Relaxed structures: amorphous Ge33Nb26Ti22Te19 oxide

A learned potential made each cell by melting and quenching, and DFT then relaxed it at 0 K.

A cell of the glass, with its volume free (Ge11Nb8O68Te6Ti7), relaxed in r2SCAN+rVV10:
100
Lattice="11.2215 0 0 0 11.2215 0 0 0 11.2215" pbc="T T T"
O 1.544 1.626 0.123
O 6.704 4.557 0.059
O 9.302 8.994 0.067
O 1.069 9.889 0.102
O 10.173 0.387 0.209
O 3.154 7.596 0.151
O 3.392 10.595 0.615
O 0.704 5.17 0.936
O 4.644 5.13 1.141
Nb 2.788 8.86 1.336
O 10.232 7.104 1.517
Ge 6.56 0.862 1.629
O 7.086 6.834 1.634
Te 1.699 2.625 1.782
O 10.966 2.377 1.929
Ti 9.954 0.731 1.968
Te 9.059 8.476 1.995
O 8.22 1.124 2.1
Te 6.316 5.272 2.17
O 6.123 10.48 2.169
O 1.283 8.228 2.307
O 5.609 2.149 2.423
Nb 0.648 6.369 2.466
O 4.243 8.562 2.479
O 10.21 10.096 2.455
O 1.923 1.054 2.803
O 2.493 6.005 2.85
O 1.083 3.717 3.428
Ge 5.147 9.743 3.427
O 9.04 3.282 3.725
O 5.289 5.941 3.669
O 10.824 5.767 3.826
O 9.88 8.186 3.919
O 10.565 0.906 3.986
O 3.758 10.657 4.003
Ge 5.419 2.158 4.188
Nb 10.873 2.765 4.157
Ge 3.625 6.034 4.16
O 8.482 10.521 4.367
O 3.709 2.225 4.518
O 6.115 8.927 4.633
Nb 2.299 0.403 4.703
O 6.074 0.612 4.691
Nb 10.281 9.928 4.733
O 0.997 10.231 4.72
O 3.629 7.58 5.046
O 6.331 3.403 5.065
O 8.585 5.789 5.187
Nb 8.294 4.009 5.343
O 3.158 4.817 5.278
O 1.051 7.022 5.306
O 1.409 2.131 5.365
Ge 7.62 0.305 5.493
Ti 10.35 6.786 5.454
O 10.302 3.655 5.782
Ge 2.806 3.238 5.907
O 8.28 1.747 6.153
O 10.214 8.509 6.204
Te 2.279 8.055 6.286
Ge 5.945 9.095 6.384
O 2.841 0.274 6.485
O 9.968 10.872 6.501
O 5.794 5.408 6.762
O 7.103 10.409 6.774
O 4.337 9.459 6.858
O 4.193 2.909 6.994
O 10.57 5.85 7.054
Ti 5.832 3.631 7.234
O 1.677 3.874 7.237
O 7.946 3.856 7.226
O 6.549 7.869 7.451
Nb 11.156 4.14 7.642
O 2.788 6.799 7.586
Te 9.214 9.905 7.947
O 10.312 2.496 8
Ti 3.464 10.716 8.092
Ti 8.54 2.115 8.174
O 6.485 2.053 8.338
Ti 6.185 6.291 8.301
O 8.641 0.347 8.704
O 5.732 4.403 8.949
O 4.854 0.091 9.049
O 2.991 9.097 9.011
O 10.802 9.947 9.036
O 2.162 0.312 9.123
O 7.851 6.028 9.175
Ti 2.982 7.405 9.392
O 11.125 4.555 9.545
O 4.769 6.545 9.564
Ge 5.622 1.478 9.761
O 8.463 3.165 9.784
O 1.178 7.041 9.83
O 2.752 4.837 10.228
O 4.545 2.695 10.486
Nb 4.619 4.613 10.521
Te 8.423 4.857 10.537
Ge 1.085 5.438 10.47
Ge 2.122 0.078 10.83
Ge 10.598 10.038 10.785
O 6.579 0.923 11.114

A cell of the glass, with its volume free (Ge10Nb8O66Te6Ti7), relaxed in r2SCAN+rVV10:
97
Lattice="11.0945 0 0 0 11.0945 0 0 0 11.0945" pbc="T T T"
O 5.311 10.332 0.071
O 8.257 10.617 0.129
O 1.792 3.977 0.307
Te 0.328 2.732 0.364
O 5.57 2.4 0.639
Nb 0.171 8.201 0.828
O 3.805 5.48 0.857
O 1.372 6.893 1.38
Ge 7.897 7.724 1.376
O 3.851 8.335 1.484
O 3.192 11.023 1.514
O 10.418 0.609 1.633
Nb 1.402 0.049 1.665
Te 3.051 3.56 1.734
O 9.515 8.415 1.654
Nb 8.596 0.32 1.821
O 8.105 2.059 1.796
Nb 4.987 9.87 1.812
O 6.578 8.753 1.924
O 1.539 2.196 2.05
O 6.354 0.261 2.332
O 7.739 6.274 2.354
Nb 3.079 6.835 2.389
O 1.056 9.302 2.366
O 5.984 4.128 2.643
Nb 6.255 2.208 2.723
O 2.541 4.837 3.001
Ge 6.326 5.717 3.192
O 4.828 6.579 3.204
O 4.445 1.971 3.578
O 9.019 10.721 3.607
O 1.082 0.139 3.695
O 3.933 9.95 3.661
O 2.408 7.625 3.898
Ti 1.768 9.429 4.185
O 7.207 2.315 4.255
Ti 10.446 0.753 4.523
O 10.153 2.441 4.466
O 7.914 8.468 4.671
O 6.192 10.683 4.853
O 6.601 5.958 4.96
Ti 7.849 10.353 5.152
Ge 3.922 2.022 5.256
Ge 4.538 10.138 5.328
O 2.179 2.266 5.445
O 0.627 8.934 5.453
O 8.767 4.582 5.63
Ge 6.707 7.661 5.577
Ti 8.499 2.695 5.726
O 8.825 0.758 5.766
O 4.434 3.608 5.886
Te 3.276 5.123 5.949
O 5.155 8.489 5.911
O 2.824 9.704 5.874
O 0.227 0.522 6.171
O 4.364 0.635 6.202
O 6.984 3.293 6.726
Ti 7.423 5.017 6.687
Te 0.935 2.089 6.926
O 1.345 6.884 6.886
Ge 1.784 8.63 6.93
O 7.833 9.747 6.962
O 4.496 5.914 7.071
O 6.811 7.021 7.226
O 9.502 2.757 7.383
O 2.17 4.417 7.371
Te 9.639 9.393 7.466
O 3.288 8.185 7.88
Nb 5.021 7.711 8.067
O 1.811 1.043 8.197
Ge 1.223 5.723 8.215
O 0.912 9.447 8.255
O 8.199 5.095 8.404
O 10.659 5.349 8.411
O 9.186 7.865 8.373
O 5.561 9.428 8.582
O 9.63 10.742 8.851
Nb 9.532 3.645 9.06
O 6.662 0.638 9.178
O 4.378 1.449 9.419
Ti 1.589 10.763 9.441
O 0.228 3.081 9.521
Ge 5.001 10.843 9.504
O 2.178 6.148 9.62
O 3.236 10.304 9.558
Ge 8.3 0.425 9.713
O 4.166 3.972 9.69
Ti 9.095 6.45 9.694
O 4.957 6.739 9.684
Te 5.66 2.756 9.908
O 8.777 2.096 9.994
Ge 3.727 5.586 10.21
O 10.608 7.279 10.485
O 9.308 4.82 10.595
O 7.856 7.247 10.787
O 1.202 1.099 10.918
O 0.866 9.805 11.088

A cell of the glass, with its volume free (Ge10Nb8O66Te6Ti7), relaxed in r2SCAN+rVV10:
97
Lattice="10.851 0 0 0 10.851 0 0 0 10.851" pbc="T T T"
O 6.135 7.041 0.054
O 4.943 9.667 0.051
O 8.421 2.653 0.226
Ge 5.229 2.759 0.505
Ge 6.931 5.588 0.652
O 5.686 4.392 0.893
O 1.222 7.063 0.892
Nb 1.105 8.92 0.913
O 3.586 2.66 1.022
O 1.429 0.113 1.1
O 8.941 0.266 1.246
O 1.072 2.951 1.253
Te 1.488 4.935 1.269
Ti 5.869 8.79 1.298
O 10.43 5.043 1.36
O 7.786 8.7 1.395
O 6.208 1.789 1.677
Nb 2.177 1.559 1.861
Nb 8.288 2.035 1.969
O 7.567 6.048 2.219
O 4.782 7.689 2.287
O 2.433 8.939 2.426
O 8.595 3.716 2.619
O 10.621 9.117 2.671
O 5.969 10.055 2.742
Te 8.619 9.497 2.883
O 3.798 0.944 2.989
Ge 9.873 4.944 3.127
Ge 5.589 0.859 3.212
O 9.78 1.401 3.213
O 0.164 6.272 3.526
Nb 3.404 7.843 3.55
O 1.564 1.541 3.676
O 3.264 5.915 3.673
O 7.233 1.446 3.829
O 0.168 3.754 3.786
O 5.97 4.257 3.781
O 8.84 7.855 3.826
Ge 7.135 5.604 3.862
Te 4.043 4.248 4.104
Ge 10.712 7.89 4.079
O 8.731 5.298 4.534
O 6.197 6.876 4.509
Te 10.618 2.174 4.702
O 1.641 7.977 4.736
O 5.097 1.476 4.923
Ti 3.095 1.273 4.997
O 4.266 8.491 5.095
O 2.434 10.478 5.149
O 2.394 3.213 5.264
O 8.853 2.829 5.468
O 10.393 8.845 5.602
Nb 6.997 2.161 5.757
O 4.248 4.749 5.894
Ge 5.725 7.809 5.892
O 6.77 9.135 6.22
O 6.993 4.211 6.294
O 10.848 4.314 6.428
Nb 1.693 9.228 6.382
Ti 9.16 4.631 6.553
O 7.539 0.746 6.726
O 8.883 6.501 6.841
O 3.112 1.514 6.861
Nb 2.243 3.703 7.128
Ge 9.752 7.963 7.055
O 5.673 2.479 7.188
O 5.429 6.671 7.19
O 0.778 10.656 7.273
Ti 5.487 4.431 7.368
O 2.06 5.546 7.599
O 0.599 7.802 7.605
O 3.036 9.108 7.562
O 9.013 9.269 7.892
Nb 7.193 9.963 7.992
O 1.085 2.679 8.179
O 3.778 3.6 8.208
O 8.756 3.819 8.245
O 5.242 10.66 8.274
Ti 4.443 1.489 8.352
Ti 1.235 0.909 8.633
O 6.643 8.389 8.802
O 5.914 5.177 9
O 10.448 5.828 9.096
Te 1.353 6.502 9.089
Ge 5.651 6.943 9.072
O 2.956 0.641 9.306
O 4.053 7.613 9.363
Ti 3.797 9.437 9.424
O 7.924 10.818 9.565
O 10.653 0.856 9.737
O 5.418 2.095 9.799
Te 9.583 4.085 9.901
O 2.182 9.166 10.239
O 1.766 4.82 10.271
O 8.288 5.359 10.438
Ge 9.42 10.673 10.442
O 10.313 9.189 10.783

A cell of the glass, with its volume free (Ge11Nb8O68Te6Ti7), relaxed in r2SCAN+rVV10:
100
Lattice="11.0048 0 0 0 11.0048 0 0 0 11.0048" pbc="T T T"
O 6.742 0.27 0.016
Te 7.503 9.412 0.159
O 3.711 6.846 0.379
O 0.574 2.89 0.563
O 3.91 2.86 0.581
O 9.415 1.495 0.706
Ti 7.646 5.944 0.681
O 7.476 3.776 0.826
Ge 2.747 0.278 1.143
O 9.509 5.595 1.062
O 1.66 9.895 1.143
O 4.258 10.522 1.598
Ge 8.555 2.686 1.657
Ge 2.814 6.282 1.775
O 5.267 4.342 1.917
O 2.533 4.525 1.86
O 1.294 7.148 1.896
O 6.833 6.478 2.2
O 2.468 1.577 2.291
Nb 3.919 3.012 2.696
Nb 0.996 9.006 2.667
O 9.631 3.579 2.767
O 5.162 1.716 2.866
O 7.777 1.749 2.923
O 6.777 10.428 2.932
O 4.077 6.688 2.967
O 10.238 8.411 3.148
O 0.269 10.83 3.141
Ge 5.072 10.853 3.156
Ti 5.833 5.438 3.325
O 9.205 5.925 3.729
Te 8.315 0.177 3.847
Te 0.51 1.561 3.86
O 2.291 8.72 3.869
O 4.929 9.137 3.853
O 7.131 4.325 4.041
O 4.349 4.44 4.119
O 3.006 2.619 4.495
Te 8.973 4.214 4.468
Ge 9.775 7.389 4.478
O 4.062 0.226 4.609
Nb 4.076 7.787 4.637
O 9.794 1.485 4.708
O 2.578 6.276 5.076
O 5.812 6.846 5.114
O 8.377 8.208 5.135
O 7.169 0.602 5.289
O 1.347 0.749 5.351
O 1.014 3.942 5.485
Nb 2.93 4.401 5.545
O 0.016 6.841 5.549
Nb 3.387 1.259 5.996
Ge 7.233 7.288 6.141
O 3.372 8.295 6.303
O 0.833 9.211 6.287
Nb 1.555 7.51 6.485
O 5.119 1.785 6.598
O 8.019 5.8 6.589
Ge 6.862 1.609 6.702
O 4.457 4.734 6.749
O 7.811 3.059 6.832
O 2.673 2.846 6.945
Ti 0.309 10.956 6.944
O 9.482 10.599 6.955
O 10.119 4.31 7.214
O 2.57 0.117 7.318
Ti 0.79 3.429 7.305
O 7.011 8.589 7.346
O 0.137 1.737 7.43
O 2.057 5.332 7.401
Ge 8.489 9.448 7.873
O 9.704 8.17 8.039
O 7.127 0.55 8.096
Te 8.54 4.448 8.16
Ge 3.666 5.288 8.213
O 1.313 7.54 8.366
O 4.358 6.846 8.59
O 0.643 10.305 8.774
Ge 0.092 8.642 9.003
O 4.562 0.33 9.114
Ti 2.861 10.799 9.128
O 1.191 3.216 9.237
O 9.956 5.744 9.373
Ge 6.137 0.925 9.54
O 9.276 3.079 9.562
O 8.478 9.905 9.603
O 6.109 2.67 9.682
O 3.724 4.304 9.664
O 3.101 9.143 9.757
Ti 4.349 7.867 10.078
Te 10.613 1.926 10.184
O 5.897 8.808 10.387
O 2.358 0.918 10.542
O 6.178 5.467 10.533
O 10.89 8.187 10.683
O 1.452 5.436 10.767
Nb 2.213 3.684 10.876
Nb 10.729 6.274 10.885
O 8.084 7.465 10.867
Ti 5.617 3.844 10.995

A cell of the glass, with its volume free (Ge10Nb8O66Te6Ti7), relaxed in r2SCAN+rVV10:
97
Lattice="11.4527 0 0 0 11.4527 0 0 0 11.4527" pbc="T T T"
O 9.834 0.458 0.025
Nb 10.251 3.736 0.156
O 0.219 6.91 0.156
Te 3.442 4.598 0.325
O 9.852 9.227 0.305
Nb 9.561 7.357 0.407
Te 11.109 10.633 0.456
O 9.435 5.365 0.563
O 7.768 7.449 1.033
O 5.141 4.028 1.05
Nb 8.424 1.308 1.215
O 3.809 8.984 1.235
O 2.118 11.062 1.324
Nb 2.819 1.384 1.504
O 2.849 6.033 1.506
O 9.856 2.548 1.648
O 2.58 3.466 1.563
O 0.225 4.678 1.788
O 5.395 6.507 1.763
Ge 3.949 7.397 1.886
O 7.096 2.395 2.094
Ti 0.47 6.724 2.153
O 1.273 8.382 2.18
O 4.31 1.152 2.343
O 10.265 7.223 2.282
O 11.019 10.612 2.327
Ge 6.984 6.778 2.442
Ti 2.496 9.668 2.448
O 8.563 0.028 2.503
Ge 6.203 3.785 2.501
O 1.321 1.806 2.788
O 7.364 5.094 2.777
Nb 1.057 3.6 3.115
O 3.468 7.877 3.511
O 6.744 7.875 3.717
Ti 9.868 10.677 3.848
O 5.239 3.451 3.88
O 2.551 4.33 3.961
O 0.773 6.206 3.992
O 2.678 10.434 4.113
O 11.261 3.307 4.538
O 8.755 9.45 4.497
O 9.888 0.821 4.81
Ge 4.07 4.306 4.82
O 11.418 10.078 4.885
O 4.718 5.904 5.098
Ge 4.067 7.537 5.133
Te 5.5 0.14 5.167
Ti 7.185 8.744 5.283
Ti 1.462 10.774 5.466
O 6.373 1.745 5.623
O 5.164 8.743 5.641
O 1.063 1.099 5.666
O 8.878 2.973 5.821
Te 0.822 6.58 5.838
Te 10.81 2.04 5.887
O 6.853 10.577 5.929
O 2.503 7.45 6.011
O 3.741 3.295 6.179
O 1.389 4.89 6.371
O 7.686 7.473 6.404
O 4.239 0.323 6.569
Nb 7.43 2.79 6.842
O 6.841 4.563 6.861
O 1.828 10.071 7.148
O 9.347 5.838 7.433
Ti 2.565 3.847 7.489
Ge 7.498 6.097 7.538
O 3.428 5.294 8.132
O 5.865 6.792 8.069
Ge 4.478 0.928 8.249
O 6.159 1.406 8.393
O 8.385 2.361 8.437
O 1.126 3.177 8.444
O 3.353 2.266 8.522
O 3.521 8.407 8.617
O 0.394 6.615 8.701
Ti 2.402 10 8.819
Ge 10.198 5.916 8.952
Nb 4.243 6.758 8.963
O 3.89 11.051 9.193
O 7.737 5.524 9.3
O 1.236 0.218 9.367
Nb 1.638 1.923 9.801
Ge 7.283 2.034 9.827
O 10.547 4.453 9.816
O 6.112 3.423 9.97
O 9.544 7.21 9.981
O 1.286 9.037 9.999
Ge 1.165 7.309 10.155
O 2.735 6.58 10.385
O 5.151 5.901 10.548
Te 6.842 4.941 10.828
O 8.524 3.028 11.003
O 7.22 0.856 11.113
O 3.103 1.811 11.085
O 0.435 2.587 11.104

A cell of the glass, with its volume free (Ge10Nb8O66Te6Ti7), relaxed in r2SCAN+rVV10:
97
Lattice="11.4079 0 0 0 11.4079 0 0 0 11.4079" pbc="T T T"
O 3.97 6.774 0.019
O 6.769 6.593 0.111
Nb 10.931 7.336 0.191
O 1.078 5.93 0.318
Te 5.468 5.213 0.406
O 1.076 3.263 0.495
O 9.793 3.784 0.512
Ti 7.336 8.207 0.812
O 2.859 1.246 0.919
O 4.041 3.335 0.917
O 9.032 7.979 0.922
O 7.312 10.286 0.862
O 6.939 3.853 0.957
O 5.706 1.172 1.137
O 9.73 10.611 1.424
O 0.178 8.508 1.498
Ge 2.433 10.823 1.462
O 8.386 1.541 1.647
Nb 0.24 4.582 1.639
O 10.478 6.031 1.655
Ge 7.122 0.318 1.8
O 0.841 11.366 2.004
Te 4.236 1.735 2.184
O 5.213 5.484 2.225
Ge 11.144 10.033 2.235
Te 8.173 3.325 2.309
O 6.492 7.832 2.487
O 2.298 9.241 2.544
O 3.888 11.145 2.504
O 10.926 3.316 2.905
O 1.565 5.186 2.88
O 6.85 11.364 3.487
O 6.977 2.69 3.712
Nb 5.955 6.558 3.745
O 7.506 5.48 3.881
O 10.87 9.651 3.898
O 3.914 6.565 4.146
Te 3.123 9.535 4.192
Ti 2.565 5.428 4.396
Ge 10.857 3.121 4.621
O 3.319 3.798 4.704
O 2.283 11.153 4.747
O 11.406 1.524 4.991
O 4.817 1.46 5.052
O 9.264 3.518 5.12
Nb 6.739 0.817 5.159
O 6.212 7.814 5.209
O 1.721 8.622 5.215
O 0.659 4.203 5.29
Ti 7.543 4.191 5.35
O 5.652 4.784 5.336
O 10.033 7.068 5.319
Nb 10.871 8.741 5.546
O 8.47 0.556 5.831
Nb 4.758 3.185 5.804
Ti 1.103 0.478 5.909
O 6.028 10.659 6.006
O 6.7 2.621 6.194
O 2.04 6.059 6.203
O 9.251 9.453 6.156
Ge 5.693 8.971 6.402
O 3.961 8.717 6.563
O 11.308 10.654 6.551
O 7.973 5.296 6.714
Ge 0.86 4.92 6.887
Ti 9.389 6.373 6.919
Ge 9.523 11.099 6.997
O 2.088 1.327 7.14
O 0.341 8.013 7.149
Nb 2.257 8.069 7.265
O 4.086 3.248 7.565
O 10.769 5.411 7.558
O 10.138 1.229 7.791
O 6.324 8.659 7.986
O 1.347 3.806 8.127
Ge 2.599 2.591 8.225
O 8.901 7.526 8.194
O 2.111 9.485 8.447
O 8.667 10.471 8.433
O 2.779 6.801 8.582
Ge 7.926 8.888 8.632
O 9.441 3.298 9.227
O 0.316 11.293 9.538
Te 10.651 1.563 9.582
O 2.739 1.907 9.807
Ti 1.076 9.745 9.988
O 2.879 4.516 10.292
O 10.062 6.065 10.33
O 1.042 7.79 10.291
Nb 2.502 6.34 10.446
O 7.745 9.001 10.36
O 9.293 0.612 10.502
Te 8.886 4.577 10.466
O 10.532 9.221 10.588
Ti 9.126 10.281 11.141
Ge 2.658 2.942 11.247
O 2.296 10.11 11.281
